Relaxed structures from a DFT study of the (-101) twin boundary in monoclinic ZrO2

They can include metastable forms and reference structures, such as a clean host or a free molecule. Learned potentials proposed many of the starting structures, and made any amorphous part.

One form of the boundary (64 O and 32 Zr atoms), relaxed in r2SCAN:
96
Lattice="5.2251 0 0 0 6.7816 0 -0.0323 0 32.0958" pbc="T T T"
O 1.274 3.627 0.099
Zr 0.218 1.633 0.262
O 0.925 6.471 0.844
O 3.54 5.329 1.165
Zr 2.824 3.377 1.739
O 3.889 1.392 1.9
O 1.336 1.858 2.111
Zr 2.4 6.652 2.273
O 1.664 4.714 2.818
O 4.252 3.556 3.204
Zr 5.006 1.62 3.753
O 3.936 6.408 3.902
O 1.274 0.083 4.145
Zr 0.219 4.871 4.264
O 0.959 2.947 4.795
O 3.533 1.746 5.192
Zr 2.769 6.652 5.759
O 3.892 4.814 5.93
O 1.331 5.061 6.11
Zr 2.424 3.122 6.333
O 1.55 1.263 6.762
O 4.163 2.829 7.487
Zr 5.012 4.798 7.749
O 3.861 6.753 7.716
Zr 0.197 1.407 8.299
O 1.348 3.362 8.331
O 1.046 6.22 8.56
O 3.659 4.654 9.286
Zr 2.785 6.513 9.714
O 3.878 1.67 9.938
O 1.317 1.424 10.118
Zr 2.44 3.261 10.289
O 1.676 5.136 10.856
O 4.25 6.338 11.253
Zr 4.99 1.48 11.784
O 3.935 3.474 11.903
O 1.273 3.017 12.145
Zr 0.203 5.01 12.295
O 0.957 0.165 12.844
O 3.545 1.323 13.23
Zr 2.809 3.262 13.775
O 3.873 5.248 13.937
O 1.32 4.783 14.148
Zr 2.385 6.768 14.308
O 1.669 1.939 14.883
O 4.284 3.08 15.204
Zr 4.991 5.023 15.786
O 3.935 0.236 15.949
O 1.258 6.546 16.147
Zr 0.202 1.758 16.31
O 0.909 3.702 16.892
O 3.524 4.843 17.213
Zr 2.808 0.014 17.787
O 3.873 1.999 17.948
O 1.32 1.533 18.159
Zr 2.384 3.52 18.321
O 1.648 5.458 18.866
O 4.236 6.616 19.252
Zr 4.989 1.771 19.801
O 3.92 3.765 19.95
O 1.258 3.308 20.193
Zr 0.203 5.302 20.311
O 0.943 0.444 20.843
O 3.517 1.645 21.24
Zr 2.753 3.521 21.807
O 3.876 5.358 21.978
O 1.314 5.111 22.158
Zr 2.408 0.269 22.381
O 1.534 2.128 22.809
O 4.147 0.561 23.535
O 3.845 3.42 23.764
Zr 4.995 5.375 23.797
Zr 0.181 1.984 24.347
O 1.331 0.029 24.379
O 1.03 3.952 24.608
O 3.643 5.518 25.334
Zr 2.769 3.659 25.762
O 3.862 1.721 25.986
O 1.301 1.967 26.166
Zr 2.423 0.13 26.337
O 1.66 5.036 26.904
O 4.234 3.835 27.301
Zr 4.973 1.911 27.832
O 3.919 6.699 27.951
O 1.257 0.374 28.193
Zr 0.187 5.162 28.343
O 0.941 3.226 28.892
O 3.529 2.067 29.277
Zr 2.793 0.129 29.823
O 3.857 4.924 29.985
O 1.304 5.39 30.196
Zr 2.369 3.405 30.356
O 1.653 1.452 30.931
O 4.268 0.311 31.252
Zr 4.974 5.149 31.834
O 3.918 3.155 31.997

The cleaved cell (64 O and 32 Zr atoms), relaxed in r2SCAN:
96
Lattice="5.2251 0 0 0 6.7816 0 0 0 45.0958" pbc="T T F"
O 2.767 4.736 6.587
O 3.84 1.732 7.488
Zr 2.782 6.526 7.562
O 1.389 1.353 7.712
Zr 2.537 3.23 7.906
O 4.521 6.272 8.541
O 1.953 5.356 8.904
Zr 5.082 1.516 9.178
O 3.99 3.503 9.394
O 1.257 3.077 9.657
Zr 0.207 5.036 9.922
O 3.38 1.292 10.52
O 0.724 0.245 10.587
Zr 2.82 3.244 11.282
O 3.875 5.244 11.435
O 1.355 4.775 11.72
Zr 2.388 0.01 11.778
O 1.796 1.964 12.485
O 4.389 3.047 12.589
Zr 5.008 5.029 13.291
O 3.935 0.232 13.419
O 1.245 6.555 13.661
Zr 0.206 1.746 13.802
O 0.845 3.7 14.446
O 3.475 4.815 14.641
Zr 2.802 0.006 15.259
O 3.878 1.988 15.413
O 1.333 1.525 15.66
Zr 2.385 3.508 15.809
O 1.685 5.453 16.379
O 4.268 6.595 16.692
Zr 4.994 1.757 17.276
O 3.921 3.75 17.423
O 1.253 3.296 17.683
Zr 0.206 5.289 17.791
O 0.924 0.433 18.34
O 3.504 1.624 18.699
Zr 2.755 3.507 19.284
O 3.881 5.345 19.45
O 1.322 5.098 19.642
Zr 2.41 0.255 19.86
O 1.545 2.116 20.298
O 4.15 0.552 21.006
O 3.851 3.407 21.237
Zr 4.998 5.363 21.272
Zr 0.215 1.972 21.827
O 1.361 0.016 21.863
O 1.062 3.942 22.092
O 3.669 5.507 22.803
Zr 2.803 3.647 23.238
O 3.892 1.707 23.458
O 1.333 1.955 23.649
Zr 2.457 0.116 23.816
O 1.705 5.016 24.395
O 4.283 3.823 24.762
Zr 5.006 1.897 25.308
O 3.957 6.686 25.42
O 1.29 0.36 25.675
Zr 0.219 5.148 25.821
O 0.951 3.206 26.397
O 3.533 2.059 26.726
Zr 2.827 0.118 27.297
O 3.883 4.914 27.445
O 1.337 5.378 27.679
Zr 2.406 3.393 27.835
O 1.723 1.429 28.45
O 4.344 0.309 28.683
Zr 5.008 5.137 29.295
O 3.967 3.146 29.443
O 1.28 3.619 29.681
Zr 0.213 1.629 29.836
O 0.863 6.441 30.474
O 3.461 5.331 30.64
Zr 2.836 3.37 31.296
O 3.876 1.398 31.436
O 1.343 1.862 31.682
Zr 2.41 6.658 31.807
O 1.798 4.673 32.511
O 4.428 3.593 32.606
Zr 5.017 1.636 33.317
O 3.983 6.401 33.376
O 1.277 0.09 33.663
Zr 0.225 4.871 33.814
O 3.352 1.872 34.507
O 0.783 2.919 34.576
Zr 2.836 6.662 35.174
O 3.887 4.704 35.439
O 1.394 5.13 35.703
Zr 2.486 3.143 35.917
O 4.581 0.202 36.192
O 1.925 1.117 36.554
Zr 5.166 4.857 37.19
O 4.018 2.98 37.384
Zr 0.185 1.371 37.534
O 1.244 3.358 37.608
O 0.171 6.362 38.509

The cleaved cell (64 O and 32 Zr atoms), relaxed in r2SCAN:
96
Lattice="5.2251 0 0 0 6.7816 0 0 0 45.0958" pbc="T T F"
O 0.088 3.017 6.728
O 3.978 6.709 7.401
Zr 5.078 4.788 7.674
O 1.229 6.391 7.67
Zr 0.057 1.367 7.845
O 3.188 4.524 8.415
Zr 2.746 6.576 9.141
O 3.839 1.77 9.291
O 0.522 3.961 9.289
O 1.358 1.44 9.501
Zr 2.437 3.331 9.868
O 4.584 6.362 10.28
O 2.092 5.375 10.665
Zr 5.037 1.517 11.191
O 3.966 3.479 11.339
Zr 0.252 5.03 11.582
O 1.278 3.018 11.652
O 0.78 0.214 12.381
O 3.421 1.271 12.405
Zr 2.84 3.28 13.188
O 3.933 5.253 13.263
O 1.387 4.801 13.524
Zr 2.426 6.747 13.648
O 1.824 1.927 14.342
O 4.421 3.036 14.466
Zr 5.057 5.018 15.109
O 3.982 0.22 15.263
O 1.294 6.528 15.515
Zr 0.256 1.735 15.664
O 0.915 3.692 16.274
O 3.533 4.807 16.486
Zr 2.858 6.773 17.112
O 3.929 1.976 17.27
O 1.385 1.514 17.51
Zr 2.438 3.5 17.653
O 1.739 5.441 18.23
O 4.321 6.584 18.545
Zr 5.047 1.747 19.131
O 3.975 3.74 19.275
O 1.307 3.285 19.532
Zr 0.26 5.277 19.643
O 0.979 0.421 20.192
O 3.558 1.613 20.553
Zr 2.808 3.496 21.134
O 3.933 5.335 21.301
O 1.374 5.086 21.494
Zr 2.462 0.245 21.713
O 1.597 2.106 22.149
O 4.204 0.54 22.859
O 3.905 3.396 23.087
Zr 5.051 5.352 23.124
O 1.414 0.006 23.715
Zr 0.268 1.961 23.68
O 1.115 3.931 23.946
O 3.721 5.496 24.653
Zr 2.856 3.635 25.091
O 3.944 1.696 25.31
O 1.385 1.943 25.502
Zr 2.511 0.105 25.668
O 1.762 5.003 26.253
O 4.342 3.813 26.611
Zr 5.06 1.887 27.161
O 4.013 6.675 27.269
O 1.345 0.348 27.529
Zr 0.272 5.136 27.677
O 0.998 3.193 28.26
O 3.582 2.051 28.573
Zr 2.881 0.106 29.144
O 3.933 4.904 29.293
O 1.389 5.368 29.539
Zr 2.464 3.385 29.693
O 1.791 1.413 30.311
O 4.421 0.297 30.507
Zr 5.06 5.125 31.151
O 4.021 3.153 31.292
O 1.331 3.611 31.534
Zr 0.259 1.626 31.662
O 0.879 6.426 32.363
O 3.472 5.343 32.469
O 3.912 1.372 33.234
Zr 2.88 3.389 33.174
O 1.392 1.842 33.518
Zr 2.447 6.623 33.672
O 4.542 3.623 34.368
O 1.886 4.671 34.433
Zr 5.061 1.633 35.032
O 4.01 6.455 35.296
O 1.278 0.1 35.56
Zr 0.185 4.895 35.776
O 3.316 1.952 36.052
O 0.747 2.868 36.412
Zr 2.731 6.608 37.049
O 3.878 4.731 37.242
Zr 2.486 3.122 37.393
O 1.427 5.11 37.466
O 2.5 1.332 38.368
